Relaxed surfaces of Ge2Se3 (R-3m)

Miller indices refer to the conventional cell with roughly a = 3.7 Å, c = 29.4 Å. A slab's termination, or an adsorbate's site, needn't be the most stable one. Unless it was free, the lattice is the bulk crystal's, which may come from another functional.

A (0001) slab (2 Ge and 3 Se atoms), relaxed in RPBE:
5
Lattice="3.7202 0 0 -1.8601 3.2218 0 0 0 20.2154" pbc="T T F"
Se 0 0 6.884
Ge 1.86 1.074 8.334
Se 0 2.148 10.108
Ge 0 0 11.881
Se 1.86 1.074 13.331

A (0001) slab with N added as an adsorbate (6 Ge, 1 N and 9 Se atoms), relaxed in RPBE with the first 9 atoms held:
16
Lattice="0 6.4436 0 -5.5803 3.2218 0 0 0 20.2154" pbc="T T F"
Se 0 0 5.634
Se -1.86 3.222 5.634
Se -3.72 6.444 5.634
Ge -1.86 1.074 7.084
Ge -3.72 4.296 7.084
Ge 0 4.296 7.084
Se -3.72 2.148 8.858
Se 0 2.148 8.858
Se -1.86 5.37 8.858
Ge -1.86 3.152 10.503
Ge -5.52 3.257 10.503
Ge -3.781 6.479 10.503
Se -3.532 4.405 12.25
Se -0.189 4.405 12.25
Se -1.86 7.3 12.25
N -1.86 5.37 12.748

A (0001) slab (6 Ge and 9 Se atoms), relaxed in RPBE with the first 9 atoms held:
15
Lattice="0 6.4436 0 -5.5803 3.2218 0 0 0 20.2154" pbc="T T F"
Se 0 0 5.634
Se -1.86 3.222 5.634
Se -3.72 6.444 5.634
Ge -1.86 1.074 7.084
Ge -3.72 4.296 7.084
Ge 0 4.296 7.084
Se -3.72 2.148 8.858
Se 0 2.148 8.858
Se -1.86 5.37 8.858
Ge 0 0 10.667
Ge -1.862 3.22 10.677
Ge -3.719 6.446 10.677
Se -1.857 1.072 12.126
Se -3.723 4.294 12.125
Se 0 4.299 12.125

A (0001) slab with C added as an adsorbate (1 C, 6 Ge and 9 Se atoms), relaxed in RPBE with the first 9 atoms held:
16
Lattice="0 6.4436 0 -5.5803 3.2218 0 0 0 20.2154" pbc="T T F"
Se 0 0 5.634
Se -1.86 3.222 5.634
Se -3.72 6.444 5.634
Ge -1.86 1.074 7.084
Ge -3.72 4.296 7.084
Ge 0 4.296 7.084
Se -3.72 2.148 8.858
Se 0 2.148 8.858
Se -1.86 5.37 8.858
Ge -5.569 3.229 10.497
Ge -1.861 3.209 10.497
Ge -3.732 6.45 10.496
Se -3.489 4.429 12.572
Se -0.232 4.43 12.576
Se -1.86 7.251 12.572
C -1.861 5.37 12.671

A (0001) slab with O added as an adsorbate (6 Ge, 1 O and 9 Se atoms), relaxed in RPBE with the first 9 atoms held:
16
Lattice="0 6.4436 0 -5.5803 3.2218 0 0 0 20.2154" pbc="T T F"
Se 0 0 5.634
Se -1.86 3.222 5.634
Se -3.72 6.444 5.634
Ge -1.86 1.074 7.084
Ge -3.72 4.296 7.084
Ge 0 4.296 7.084
Se -3.72 2.148 8.858
Se 0 2.148 8.858
Se -1.86 5.37 8.858
Ge -1.786 3.196 10.551
Ge -3.706 6.521 10.551
Ge -0.119 6.375 10.876
Se -2.035 1.175 12.107
Se 0 4.094 12.107
Se -3.167 4.615 12.278
O -4.696 3.733 12.426

A (0001) slab with O added as an adsorbate (6 Ge, 1 O and 9 Se atoms), relaxed in RPBE with the first 9 atoms held:
16
Lattice="0 6.4436 0 -5.5803 3.2218 0 0 0 20.2154" pbc="T T F"
Se 0 0 5.634
Se -1.86 3.222 5.634
Se -3.72 6.444 5.634
Ge -1.86 1.074 7.084
Ge -3.72 4.296 7.084
Ge 0 4.296 7.084
Se -3.72 2.148 8.858
Se 0 2.148 8.858
Se -1.86 5.37 8.858
Ge -1.71 3.135 10.62
Ge -0.15 6.357 10.62
Ge -3.72 6.617 10.62
Se -3.72 4.296 11.944
Se -1.86 1.074 12.153
Se 0 4.296 12.153
O -3.72 4.296 13.616

A (0001) slab with CO added as an adsorbate (1 C, 6 Ge, 1 O and 9 Se atoms), relaxed in RPBE with the first 9 atoms held:
17
Lattice="0 6.4436 0 -5.5803 3.2218 0 0 0 20.2154" pbc="T T F"
Se 0 0 5.634
Se -1.86 3.222 5.634
Se -3.72 6.444 5.634
Ge -1.86 1.074 7.084
Ge -3.72 4.296 7.084
Ge 0 4.296 7.084
Se -3.72 2.148 8.858
Se 0 2.148 8.858
Se -1.86 5.37 8.858
Ge -1.859 3.222 10.673
Ge -3.721 6.444 10.673
Ge 0 6.443 10.673
Se -1.86 1.074 12.126
Se -3.72 4.296 12.126
Se 0 4.295 12.127
C -5.564 4.012 16.377
O -0.059 1.862 16.758
